Relaxed structures from a DFT study of N on O's site in amorphous InGaZnO4

They can include metastable forms and reference structures, such as a clean host or a free molecule. Learned potentials proposed many of the starting structures, and made any amorphous part.

A periodic cell (Ga24In24NO95Zn24, charge +1), relaxed in r2SCAN:
168
Lattice="12.9591 0 0 0 12.9591 0 0 0 12.9591" pbc="T T T"
Zn 1.243 10.106 0.131
O 7.607 0.44 0.177
O 10.456 0.57 0.202
O 3.326 5.527 0.229
In 5.318 6.107 0.338
Zn 11.408 9.707 0.381
In 10.17 2.579 0.623
Zn 8.806 8.312 0.777
In 12.05 6.887 0.909
O 2.822 9.656 1.124
Zn 11.821 12.612 1.122
O 0.394 0.865 1.175
O 7.732 6.799 1.199
O 12.689 10.869 1.249
O 9.629 4.47 1.262
O 6.689 2.589 1.528
O 10.543 8.323 1.474
In 4.36 11.042 1.585
O 3.506 12.922 1.641
In 2.516 4.197 1.664
O 6.11 9.598 1.697
O 8.961 11.387 1.702
Ga 7.108 0.849 1.915
O 4.055 2.911 2.071
Zn 1.663 12.656 2.111
O 5.621 5.386 2.243
O 0.82 7.007 2.196
Ga 7.357 10.835 2.35
O 0.601 3.942 2.456
O 6.178 12.296 2.453
O 10.911 2.467 2.638
In 2.276 8.37 2.626
Ga 5.667 3.586 2.696
Ga 3.702 1.323 2.873
O 11.445 5.999 2.906
Ga 7.658 6.317 2.99
O 4.148 7.692 3.046
O 8.485 0.957 3.137
In 12.864 2.002 3.069
O 11.706 12.496 3.136
Ga 0.315 5.584 3.246
Ga 12.59 10.863 3.188
In 10.159 4.309 3.31
O 1.438 11.185 3.306
Zn 9.831 12.47 3.251
O 1.937 1.302 3.487
O 2.866 5.234 3.515
Zn 10.624 7.843 3.595
O 8.117 4.636 3.677
Ga 4.596 6.026 3.84
O 4.231 10.725 3.799
In 5.519 9.026 3.88
O 11.89 9.355 3.92
O 7.398 10.031 3.966
O 5.089 1.326 4.117
O 8.81 7.355 4.131
O 6.336 6.97 4.153
Zn 5.164 12.339 4.447
O 5.379 4.149 4.485
O 1.956 8.893 4.63
Ga 2.452 10.831 4.888
In 8.053 1.091 5.101
O 0.488 5.502 5.059
O 12.916 1.712 5.152
O 9.415 12.108 5.2
Zn 7.18 4.529 5.341
Ga 1.748 1.161 5.436
O 10.834 4.061 5.373
O 3.048 12.632 5.375
In 2.385 4.736 5.511
O 11.282 7.234 5.593
Ga 7.496 7.694 5.56
Zn 8.096 10.712 5.568
O 4.013 6.264 5.728
In 12.882 8.948 5.732
O 6.729 12.48 5.754
In 4.87 2.568 5.923
O 2.765 2.708 5.872
Ga 11.814 5.492 5.937
O 0.64 10.949 5.89
O 6.008 8.832 6.005
O 7.068 2.677 6.085
Zn 11.452 2.334 6.218
In 3.062 8.118 6.3
O 8.672 8.964 6.488
O 9.558 1.512 6.617
O 7.085 6.061 6.63
O 3.408 10.196 6.562
Ga 10.248 8.031 6.905
Ga 9.913 12.604 6.906
O 1.163 7.968 7.08
O 1.373 0.377 7.268
O 11.424 9.381 7.287
Ga 0.141 11.884 7.335
Ga 5.296 6.05 7.359
In 3.356 12.178 7.44
O 4.722 1.071 7.467
Ga 6.3 12.877 7.511
O 4.769 4.241 7.597
O 1.916 4.994 7.553
O 12.132 5.477 7.746
O 11.527 12.749 7.679
Zn 8.1 2.467 7.768
In 5.377 9.516 7.932
O 4.336 7.563 7.953
O 8.707 11.726 8.009
O 12.415 2.449 8.116
O 9.647 6.864 8.176
O 5.3 11.544 8.158
Zn 8.606 9.787 8.375
Zn 8.055 5.83 8.471
In 0.834 6.575 8.497
Ga 3.186 4.22 8.554
O 7.116 1.03 8.702
Zn 1.351 1.708 8.682
Ga 12.178 4.064 8.883
O 8.138 3.918 9.026
O 0.183 11.026 9.035
Zn 11.951 9.498 9.143
O 6.096 6.16 9.248
O 7.041 9.074 9.179
Zn 11.578 1.005 9.251
O 2.898 2.62 9.368
O 2.733 12.456 9.41
Zn 8.498 0.007 9.624
In 4.821 1.602 9.57
O 9.81 1.47 9.747
O 12.404 7.657 9.837
O 9.983 9.267 9.832
O 4.148 9.604 9.759
O 10.763 4.412 10.063
O 3.177 5.475 10.087
N 2.251 6.805 10.127
In 10.392 7.011 10.143
In 4.212 7.601 10.103
Ga 1.125 12.034 10.23
Ga 9.347 3.187 10.256
O 0.411 4.451 10.25
Zn 6.338 4.581 10.283
O 0.287 0.779 10.412
Zn 7.13 7.706 10.519
O 8.5 6.389 10.748
O 5.055 0.055 10.832
O 5.748 2.892 10.83
In 3.887 11.31 10.841
Ga 9.081 10.132 11.176
O 8.22 11.808 11.157
Zn 0.708 7.374 11.396
Ga 11.979 4.724 11.634
In 2.091 4.708 11.676
O 1.868 11.291 11.709
O 5.46 7.634 11.829
O 8.752 3.204 11.984
Zn 6.409 12.457 11.969
O 10.798 6.161 12.174
O 7.974 9.025 12.161
In 0.509 1.796 12.291
O 6.626 4.891 12.283
O 10.328 10.862 12.307
O 11.824 3.045 12.351
Zn 6.743 2.873 12.508
O 0.382 5.712 12.543
O 5.17 10.98 12.532
In 8.664 5.402 12.663
O 12.958 8.58 12.694
Zn 6.06 9.284 12.704
O 2.057 3.008 12.774
Ga 9.151 12.269 12.938

A periodic cell (Ga24In24NO95Zn24, charge +1), relaxed in HSE06:
168
Lattice="12.9591 0 0 0 12.9591 0 0 0 12.9591" pbc="T T T"
Zn 1.244 10.096 0.133
O 7.588 0.436 0.182
O 10.437 0.566 0.23
O 3.319 5.505 0.205
In 5.299 6.074 0.286
Zn 11.42 9.712 0.372
In 10.192 2.576 0.617
Zn 8.821 8.312 0.768
In 12.071 6.896 0.9
O 0.386 0.871 1.192
O 7.771 6.788 1.204
O 2.806 9.656 1.155
Zn 11.815 12.617 1.151
O 9.633 4.445 1.254
O 12.697 10.868 1.252
O 6.673 2.591 1.531
O 10.566 8.316 1.459
In 4.343 11.036 1.591
In 2.531 4.211 1.663
O 6.076 9.613 1.699
O 8.922 11.387 1.704
O 3.493 12.909 1.653
Ga 7.109 0.856 1.919
O 4.041 2.905 2.059
Zn 1.652 12.658 2.141
O 5.577 5.399 2.205
O 0.828 7.017 2.199
Ga 7.319 10.845 2.35
O 0.63 3.956 2.45
O 6.165 12.315 2.456
O 10.948 2.484 2.623
Ga 5.642 3.607 2.666
In 2.272 8.377 2.657
Ga 3.698 1.322 2.866
O 11.459 5.992 2.888
Ga 7.695 6.349 2.993
O 8.475 0.96 3.149
In 12.891 2.038 3.073
O 4.132 7.713 3.097
O 11.673 12.452 3.141
Ga 0.324 5.591 3.239
Ga 12.584 10.846 3.188
In 10.178 4.305 3.293
O 1.42 11.189 3.334
Zn 9.802 12.445 3.256
O 1.941 1.306 3.493
O 2.884 5.232 3.52
Zn 10.644 7.837 3.593
O 8.16 4.677 3.674
Ga 4.604 6.039 3.837
O 4.225 10.731 3.805
In 5.506 9.037 3.897
O 11.911 9.341 3.939
O 7.363 10.051 3.968
O 5.059 1.328 4.125
O 6.344 6.979 4.125
O 8.812 7.403 4.128
Zn 5.17 12.344 4.442
O 5.386 4.152 4.459
O 1.958 8.895 4.65
Ga 2.447 10.828 4.904
O 0.5 5.488 5.047
In 8.052 1.085 5.105
O 12.931 1.713 5.141
O 9.408 12.093 5.208
Zn 7.181 4.521 5.307
Ga 1.759 1.17 5.441
O 10.855 4.055 5.353
O 3.036 12.627 5.399
In 2.401 4.754 5.511
O 11.286 7.214 5.598
Ga 7.491 7.694 5.551
Zn 8.118 10.684 5.562
O 4.022 6.285 5.742
In 12.891 8.953 5.75
O 6.728 12.507 5.754
In 4.871 2.574 5.911
O 2.776 2.727 5.857
Ga 11.832 5.479 5.927
O 0.653 10.935 5.927
O 6.006 8.82 6.01
O 7.064 2.675 6.072
Zn 11.465 2.329 6.213
In 3.071 8.119 6.319
O 8.675 8.944 6.499
O 9.555 1.499 6.601
O 7.092 6.059 6.591
O 3.408 10.185 6.572
Ga 10.254 8.009 6.903
Ga 9.913 12.597 6.904
O 1.173 7.957 7.079
O 1.375 0.387 7.274
O 11.427 9.353 7.29
Ga 0.145 11.898 7.343
Ga 5.321 6.061 7.382
In 3.35 12.169 7.447
O 4.715 1.096 7.48
O 1.92 5.006 7.544
Ga 6.275 12.902 7.497
O 4.763 4.263 7.594
O 12.142 5.458 7.736
O 11.532 12.762 7.656
Zn 8.099 2.449 7.758
In 5.387 9.523 7.933
O 4.357 7.571 7.999
O 8.743 11.704 8.017
O 12.418 2.452 8.127
O 5.293 11.548 8.111
O 9.661 6.864 8.196
Zn 8.092 5.791 8.399
Zn 8.61 9.769 8.385
Ga 3.185 4.238 8.548
In 0.82 6.571 8.485
O 7.127 1.012 8.688
Zn 1.36 1.707 8.698
Ga 12.178 4.062 8.89
O 8.179 3.897 9.014
O 0.155 11.043 9.046
Zn 11.934 9.499 9.145
Zn 11.585 1 9.246
O 6.203 6.125 9.195
O 7.026 9.09 9.189
O 2.906 2.64 9.366
O 2.714 12.458 9.405
In 4.811 1.616 9.575
Zn 8.506 12.946 9.612
O 4.13 9.676 9.745
O 9.82 1.451 9.759
O 12.389 7.645 9.825
O 9.972 9.266 9.859
O 10.773 4.39 10.073
O 3.125 5.487 10.087
N 2.246 6.766 10.106
In 4.099 7.713 10.131
In 10.38 7.026 10.166
Ga 1.113 12.035 10.234
Ga 9.366 3.165 10.259
O 0.407 4.453 10.254
Zn 6.401 4.56 10.261
O 0.29 0.778 10.438
Zn 7.087 7.647 10.458
O 5.047 0.067 10.824
O 5.763 2.889 10.815
O 8.518 6.425 10.815
In 3.864 11.351 10.862
Ga 9.058 10.129 11.196
O 8.213 11.809 11.166
Zn 0.684 7.35 11.377
Ga 11.982 4.718 11.637
In 2.078 4.681 11.671
O 1.861 11.285 11.703
O 5.409 7.629 11.794
O 8.764 3.2 11.981
Zn 6.399 12.443 11.964
O 10.824 6.155 12.176
O 7.955 9.044 12.189
In 0.511 1.788 12.311
O 6.64 4.891 12.272
O 10.306 10.858 12.323
O 11.84 3.04 12.355
Zn 6.76 2.868 12.5
O 0.393 5.705 12.541
O 5.141 10.978 12.532
In 8.672 5.396 12.677
O 0.004 8.575 12.679
Zn 6.048 9.279 12.698
O 2.053 2.998 12.771
Ga 9.135 12.27 12.947

A periodic cell (Ga24In24NO95Zn24, net moment 1 μB), relaxed in r2SCAN:
168
Lattice="12.9591 0 0 0 12.9591 0 0 0 12.9591" pbc="T T T"
O 7.562 0.442 0.144
O 10.418 0.612 0.226
Zn 1.163 10.159 0.178
O 3.33 5.727 0.292
In 5.361 6.181 0.392
Zn 11.27 9.783 0.514
In 10.224 2.641 0.595
Zn 8.744 8.29 0.788
In 11.995 6.901 0.954
O 0.441 0.928 1.119
O 2.761 9.684 1.132
Zn 11.836 12.712 1.112
O 7.655 6.779 1.193
O 9.604 4.498 1.266
O 12.628 10.946 1.283
O 6.642 2.571 1.507
O 10.458 8.326 1.544
In 2.508 4.284 1.598
In 4.341 11.03 1.565
O 3.486 12.917 1.62
O 6.085 9.584 1.664
O 8.942 11.401 1.685
Ga 7.082 0.839 1.892
O 3.991 2.927 2.042
Zn 1.64 12.649 2.095
O 0.79 7.02 2.221
O 5.596 5.362 2.262
Ga 7.337 10.814 2.319
O 0.605 3.957 2.419
O 6.164 12.279 2.433
O 10.929 2.501 2.619
In 2.266 8.359 2.618
Ga 5.619 3.559 2.678
Ga 3.666 1.332 2.841
O 11.456 5.995 2.94
Ga 7.631 6.288 2.992
O 4.141 7.681 3.015
O 8.473 0.959 3.097
In 12.877 2.033 3.067
O 11.708 12.574 3.148
Ga 12.559 10.915 3.225
Zn 9.826 12.484 3.206
In 10.154 4.322 3.318
Ga 0.349 5.575 3.268
O 1.412 11.197 3.317
O 1.915 1.275 3.484
O 2.822 5.23 3.535
Zn 10.599 7.855 3.621
O 8.107 4.612 3.667
Ga 4.563 6.01 3.832
O 4.211 10.704 3.781
In 5.502 9.01 3.88
O 11.856 9.397 3.94
O 7.388 9.996 3.93
O 5.059 1.317 4.076
O 6.312 6.965 4.138
O 8.792 7.322 4.129
Zn 5.128 12.334 4.424
O 5.353 4.118 4.47
O 1.936 8.873 4.631
Ga 2.438 10.805 4.885
In 8.042 1.049 5.062
O 0.499 5.47 5.085
O 12.918 1.736 5.152
O 9.415 12.078 5.156
Zn 7.158 4.486 5.322
Ga 1.74 1.149 5.431
O 10.833 4.072 5.382
O 3.046 12.608 5.36
Zn 8.097 10.68 5.528
In 2.398 4.742 5.593
O 11.275 7.239 5.596
Ga 7.477 7.664 5.555
O 4.013 6.264 5.712
In 12.867 8.938 5.745
O 6.723 12.43 5.706
In 4.859 2.542 5.913
O 2.749 2.696 5.866
Ga 11.821 5.5 5.949
O 0.631 10.936 5.903
O 7.059 2.627 6.035
O 5.985 8.801 6.011
Zn 11.444 2.337 6.213
In 3.032 8.085 6.321
O 8.654 8.95 6.465
O 9.569 1.482 6.554
O 7.092 6.028 6.579
O 3.384 10.161 6.555
Ga 10.229 8.023 6.913
Ga 9.928 12.585 6.858
O 1.132 7.923 7.096
O 1.379 0.365 7.251
Ga 5.321 6.013 7.342
O 11.383 9.404 7.268
Ga 0.138 11.885 7.342
O 4.747 1.002 7.42
In 3.368 12.149 7.42
O 4.815 4.192 7.51
Ga 6.322 12.8 7.476
O 11.535 12.791 7.634
Zn 8.112 2.422 7.702
O 2.05 5.061 7.68
O 12.179 5.498 7.744
O 4.308 7.487 7.974
In 5.351 9.438 7.969
O 8.71 11.726 7.964
O 12.443 2.478 8.13
O 5.306 11.48 8.135
O 9.615 6.857 8.172
Zn 8.583 9.794 8.348
Zn 8.065 5.728 8.451
O 7.13 0.983 8.648
Zn 1.371 1.732 8.627
Ga 3.329 4.206 8.648
In 0.846 6.595 8.614
O 8.369 3.863 8.862
Ga 12.212 4.099 8.892
Zn 11.868 9.54 9.137
O 0.1 11.068 9.058
Zn 11.615 1.012 9.248
O 6.205 6.104 9.168
O 7.041 9.079 9.177
O 2.965 2.526 9.273
O 2.705 12.322 9.374
In 4.885 1.559 9.525
Zn 8.527 0.007 9.595
O 9.857 1.433 9.795
O 12.269 7.716 9.828
O 9.923 9.307 9.818
O 4.164 9.478 9.797
O 10.824 4.417 10.098
In 4.086 7.43 10.127
Ga 9.389 3.18 10.224
O 0.474 4.628 10.203
O 3.814 5.164 10.203
In 10.327 7.029 10.153
Ga 1.101 12.043 10.243
N 2.01 7.191 10.343
O 0.337 0.822 10.415
Zn 5.911 4.662 10.406
Zn 7.063 7.644 10.433
O 5.92 2.807 10.742
O 8.474 6.403 10.784
In 3.854 11.222 10.813
O 5.002 12.957 10.788
O 8.188 11.824 11.13
Ga 9.04 10.147 11.181
Zn 0.528 7.635 11.451
Ga 12.031 4.804 11.641
In 2.194 5.056 11.585
O 1.831 11.268 11.711
O 5.47 7.608 11.784
Zn 6.373 12.447 11.925
O 8.789 3.227 11.96
O 10.773 6.18 12.202
O 7.96 9.053 12.191
In 0.633 1.929 12.259
O 11.894 3.108 12.347
O 6.555 4.861 12.309
O 10.296 10.902 12.299
Zn 6.791 2.843 12.472
O 0.375 5.836 12.542
O 5.137 10.965 12.512
O 2.092 3.271 12.639
In 8.625 5.382 12.639
Zn 6.035 9.273 12.646
O 12.799 8.676 12.828
Ga 9.127 12.304 12.918

A periodic cell (Ga24In24NO95Zn24, net moment 1 μB), relaxed in HSE06:
168
Lattice="12.9591 0 0 0 12.9591 0 0 0 12.9591" pbc="T T T"
O 7.54 0.447 0.147
O 10.401 0.615 0.249
Zn 1.172 10.149 0.173
O 3.335 5.698 0.269
In 5.356 6.151 0.364
Zn 11.292 9.786 0.501
In 10.247 2.642 0.584
Zn 8.755 8.28 0.781
In 12.016 6.909 0.942
O 0.43 0.935 1.133
Zn 11.827 12.718 1.137
O 7.679 6.764 1.195
O 2.748 9.688 1.168
O 9.607 4.476 1.256
O 12.642 10.948 1.283
O 6.633 2.577 1.514
O 10.477 8.32 1.524
In 2.523 4.286 1.594
In 4.324 11.029 1.573
O 3.474 12.908 1.635
O 6.055 9.601 1.673
O 8.9 11.411 1.689
Ga 7.083 0.85 1.897
O 3.985 2.921 2.035
Zn 1.63 12.657 2.121
O 5.568 5.374 2.244
O 0.799 7.028 2.221
Ga 7.301 10.829 2.323
O 0.631 3.969 2.409
O 6.149 12.301 2.435
O 10.962 2.519 2.603
In 2.263 8.364 2.642
Ga 5.601 3.575 2.661
Ga 3.663 1.332 2.841
O 11.468 5.99 2.917
Ga 7.653 6.316 2.996
O 8.458 0.964 3.118
In 12.9 2.067 3.068
O 4.126 7.701 3.061
O 11.674 12.535 3.148
Ga 12.551 10.904 3.22
Zn 9.796 12.465 3.216
In 10.17 4.32 3.299
Ga 0.356 5.581 3.256
O 1.392 11.211 3.346
O 1.917 1.287 3.487
O 2.837 5.224 3.533
Zn 10.612 7.852 3.612
O 8.146 4.654 3.671
Ga 4.566 6.021 3.83
O 4.206 10.711 3.787
In 5.489 9.022 3.899
O 7.354 10.023 3.935
O 11.869 9.389 3.954
O 5.032 1.32 4.089
O 6.315 6.972 4.124
O 8.787 7.369 4.122
Zn 5.136 12.338 4.421
O 5.361 4.119 4.454
O 1.929 8.878 4.64
Ga 2.428 10.806 4.896
In 8.038 1.046 5.074
O 12.928 1.736 5.14
O 0.509 5.455 5.067
O 9.408 12.067 5.169
Zn 7.159 4.482 5.298
Ga 1.748 1.159 5.434
O 10.854 4.068 5.359
O 3.03 12.608 5.377
Zn 8.117 10.658 5.526
In 2.408 4.753 5.586
O 11.274 7.221 5.596
Ga 7.473 7.667 5.55
O 4.008 6.277 5.714
O 6.721 12.456 5.713
In 12.867 8.946 5.757
In 4.858 2.547 5.908
O 2.758 2.712 5.854
Ga 11.837 5.489 5.936
O 0.635 10.925 5.938
O 7.054 2.627 6.029
O 5.99 8.799 6.015
Zn 11.449 2.33 6.202
In 3.032 8.091 6.326
O 9.563 1.474 6.544
O 8.66 8.933 6.473
O 7.09 6.03 6.563
O 3.373 10.155 6.553
Ga 10.233 7.997 6.912
Ga 9.927 12.583 6.861
O 1.134 7.907 7.077
O 1.381 0.374 7.258
Ga 5.328 6.02 7.341
O 11.383 9.372 7.273
O 4.737 1.019 7.435
Ga 0.141 11.901 7.351
In 3.363 12.139 7.418
O 4.808 4.208 7.5
Ga 6.294 12.82 7.471
O 11.54 12.808 7.614
Zn 8.103 2.412 7.702
O 2.052 5.067 7.668
O 12.188 5.483 7.73
O 4.323 7.493 7.977
In 5.37 9.435 7.977
O 8.751 11.708 7.981
O 12.449 2.482 8.144
O 5.296 11.472 8.088
O 9.617 6.857 8.192
Zn 8.075 5.707 8.416
Zn 8.601 9.78 8.359
O 7.137 0.966 8.638
Zn 1.372 1.738 8.636
Ga 3.329 4.22 8.639
In 0.838 6.591 8.592
O 8.395 3.853 8.855
Ga 12.217 4.103 8.895
Zn 11.856 9.541 9.139
O 0.074 11.088 9.069
Zn 11.621 1.009 9.247
O 6.23 6.09 9.157
O 7.048 9.073 9.176
O 2.967 2.543 9.271
O 2.698 12.295 9.363
In 4.861 1.557 9.538
Zn 8.535 12.953 9.589
O 9.864 1.425 9.802
O 12.254 7.703 9.815
O 4.194 9.482 9.803
O 9.92 9.308 9.851
O 10.838 4.4 10.104
In 4.069 7.446 10.124
Ga 9.404 3.171 10.221
O 0.481 4.644 10.196
O 3.793 5.185 10.194
In 10.32 7.041 10.168
Ga 1.101 12.039 10.244
N 2 7.219 10.299
O 0.348 0.816 10.439
Zn 5.909 4.656 10.402
Zn 7.053 7.624 10.421
O 5.901 2.799 10.738
O 8.49 6.433 10.836
In 3.847 11.215 10.81
O 5.002 12.936 10.761
O 8.187 11.829 11.143
Ga 9.031 10.153 11.205
Zn 0.503 7.608 11.431
Ga 12.041 4.803 11.639
In 2.196 5.022 11.579
O 1.839 11.246 11.695
O 5.451 7.596 11.782
Zn 6.36 12.432 11.926
O 8.801 3.226 11.953
O 10.8 6.174 12.202
O 7.948 9.077 12.216
In 0.632 1.919 12.276
O 11.912 3.109 12.347
O 6.567 4.854 12.302
O 10.28 10.908 12.322
Zn 6.804 2.833 12.461
O 0.395 5.832 12.53
O 5.111 10.963 12.517
O 2.087 3.255 12.638
In 8.631 5.368 12.647
Zn 6.021 9.271 12.652
O 12.81 8.671 12.815
Ga 9.111 12.313 12.929

A periodic cell (Ga24In24NO95Zn24, charge -1), relaxed in r2SCAN:
168
Lattice="12.9591 0 0 0 12.9591 0 0 0 12.9591" pbc="T T T"
O 7.551 0.417 0.142
Zn 1.157 10.161 0.174
O 10.384 0.605 0.277
O 3.327 5.776 0.314
In 5.353 6.182 0.367
Zn 11.262 9.793 0.512
In 10.18 2.631 0.644
Zn 8.759 8.292 0.796
In 11.999 6.898 0.946
O 0.457 0.958 1.083
O 2.754 9.688 1.133
Zn 11.862 12.737 1.086
O 7.657 6.788 1.19
O 9.554 4.484 1.304
O 12.627 10.962 1.276
O 6.624 2.558 1.494
In 2.496 4.318 1.574
O 10.471 8.332 1.554
In 4.34 11.027 1.559
O 3.49 12.918 1.615
O 6.061 9.579 1.659
O 8.939 11.377 1.683
Ga 7.065 0.828 1.882
O 3.972 2.942 2.038
Zn 1.635 12.66 2.071
O 5.609 5.369 2.252
O 0.777 7.037 2.252
Ga 7.33 10.794 2.306
O 0.61 3.964 2.433
O 6.162 12.265 2.434
In 2.267 8.358 2.618
O 10.921 2.51 2.663
Ga 5.607 3.565 2.659
Ga 3.656 1.344 2.829
O 11.457 5.999 2.954
Ga 7.629 6.28 2.981
O 4.136 7.686 3.028
O 8.47 0.954 3.072
In 12.881 2.039 3.054
O 11.712 12.587 3.134
Ga 12.559 10.926 3.217
Zn 9.831 12.482 3.175
In 10.159 4.341 3.348
Ga 0.349 5.579 3.286
O 1.411 11.213 3.314
O 1.91 1.267 3.476
O 2.824 5.234 3.544
Zn 10.614 7.853 3.622
O 8.108 4.612 3.675
Ga 4.565 6.01 3.829
O 4.207 10.706 3.781
In 5.497 9.011 3.887
O 11.859 9.411 3.949
O 7.39 9.982 3.922
O 5.054 1.317 4.059
O 6.316 6.974 4.124
O 8.803 7.315 4.119
Zn 5.123 12.338 4.413
O 5.35 4.115 4.454
O 1.941 8.881 4.634
Ga 2.438 10.808 4.883
In 8.051 1.042 5.039
O 12.917 1.734 5.143
O 0.509 5.463 5.104
O 9.423 12.068 5.13
Zn 7.147 4.477 5.314
Ga 1.736 1.15 5.427
O 10.84 4.097 5.42
O 3.045 12.61 5.361
Ga 7.487 7.661 5.539
Zn 8.102 10.675 5.516
In 2.416 4.75 5.614
O 11.3 7.241 5.613
O 4.029 6.275 5.716
In 12.881 8.942 5.75
O 6.729 12.422 5.681
O 2.752 2.693 5.845
In 4.858 2.54 5.903
O 0.643 10.941 5.912
O 7.063 2.612 6.016
Ga 11.85 5.507 6.002
O 5.991 8.796 6.016
Zn 11.457 2.354 6.218
In 3.05 8.084 6.328
O 9.576 1.471 6.528
O 7.11 6.025 6.541
O 8.663 8.948 6.457
O 3.388 10.162 6.556
Ga 9.937 12.576 6.833
Ga 10.244 8.035 6.918
O 1.146 7.915 7.094
O 1.379 0.377 7.254
O 11.391 9.424 7.264
O 4.763 0.993 7.402
Ga 5.351 6.011 7.367
Ga 0.146 11.89 7.351
In 3.373 12.154 7.421
O 4.828 4.187 7.471
Ga 6.332 12.788 7.454
O 11.534 12.785 7.626
Zn 8.127 2.403 7.679
O 2.074 5.049 7.704
O 12.232 5.496 7.796
O 8.71 11.723 7.936
O 4.317 7.476 8.007
In 5.349 9.429 7.985
O 12.421 2.482 8.107
O 5.314 11.476 8.121
O 9.644 6.851 8.163
Zn 8.58 9.794 8.343
Zn 8.121 5.691 8.378
O 7.145 0.968 8.623
Zn 1.368 1.763 8.629
Ga 3.375 4.213 8.669
In 0.892 6.622 8.652
O 8.435 3.841 8.818
Ga 12.219 4.085 8.939
O 6.309 6.057 9.1
Zn 11.855 9.543 9.146
O 0.089 11.078 9.069
Zn 11.62 1.015 9.235
O 3 2.509 9.237
O 7.042 9.091 9.183
O 2.696 12.312 9.368
In 4.917 1.567 9.511
Zn 8.541 0.003 9.579
O 9.867 1.426 9.807
O 12.237 7.728 9.83
O 9.908 9.32 9.807
O 4.159 9.498 9.797
O 10.802 4.449 10.115
Ga 9.395 3.177 10.23
O 3.951 5.115 10.195
In 10.324 7.001 10.168
In 3.93 7.472 10.167
Ga 1.094 12.062 10.248
O 0.444 4.33 10.327
Zn 6.997 7.58 10.349
O 0.341 0.843 10.404
Zn 5.921 4.66 10.4
N 1.952 6.995 10.434
O 6.026 2.778 10.697
O 4.995 0.007 10.781
O 8.461 6.448 10.816
In 3.842 11.233 10.816
O 8.187 11.826 11.112
Ga 9.03 10.142 11.178
Zn 0.552 7.717 11.435
In 2.192 5.143 11.538
Ga 12.015 4.769 11.69
O 5.449 7.608 11.744
O 1.824 11.285 11.718
Zn 6.375 12.435 11.9
O 8.792 3.228 11.965
In 0.642 2.024 12.219
O 10.731 6.162 12.229
O 6.557 4.855 12.31
O 7.961 9.112 12.25
O 10.3 10.911 12.283
O 11.838 3.08 12.408
Zn 6.801 2.841 12.46
O 5.133 10.962 12.505
O 2.12 3.334 12.622
In 8.627 5.389 12.646
O 0.319 5.807 12.598
Zn 6.03 9.26 12.623
O 12.787 8.691 12.834
Ga 9.119 12.288 12.918
